Relaxed crystal structures

K3PtH6 (Fm-3m), relaxed in r2SCAN:
{"group": "Fm-3m", "cell": {"a": 8.564}, "sites": [["K", "8c", 0.25, 0.25, 0.25], ["K", "4b", 0.5, 0.5, 0.5], ["Pt", "4a", 0, 0, 0], ["H", "24e", 0.1967, 0, 0]]}

K3PtH6 (R-3m), relaxed in r2SCAN:
{"group": "R-3m", "cell": {"a": 7.667, "c": 10.419}, "sites": [["K", "9d", 0.5, 0, 0.5], ["Pt", "3b", 0, 0, 0.5], ["H", "18h", 0.1022, 0.8978, 0.5888]]}

K3PtH6 (P-3m1), relaxed in HSE06:
{"group": "P-3m1", "cell": {"a": 5.762, "c": 7.596}, "sites": [["K", "2d", "1/3", "2/3", 0.141], ["K", "1b", 0, 0, 0.5], ["Pt", "1a", 0, 0, 0], ["H", "6i", 0.8672, 0.1328, 0.127]]}

KIrH4 (P4/mmm), relaxed in r2SCAN:
{"group": "P4/mmm", "cell": {"a": 3.402, "c": 5.567}, "sites": [["K", "1d", 0.5, 0.5, 0.5], ["Ir", "1a", 0, 0, 0], ["H", "2f", 0, 0.5, 0], ["H", "2g", 0, 0, 0.2981]]}

K3PtH6 (P-3m1), relaxed in r2SCAN:
{"group": "P-3m1", "cell": {"a": 5.743, "c": 14.66}, "sites": [["Pt", "2d", "1/3", "2/3", 0.1601], ["K", "2d", "1/3", "2/3", 0.9207], ["K", "2c", 0, 0, 0.2319], ["K", "2d", "1/3", "2/3", 0.4006], ["H", "6i", 0.4683, 0.5317, 0.225], ["H", "6i", 0.1989, 0.8011, 0.0947]]}
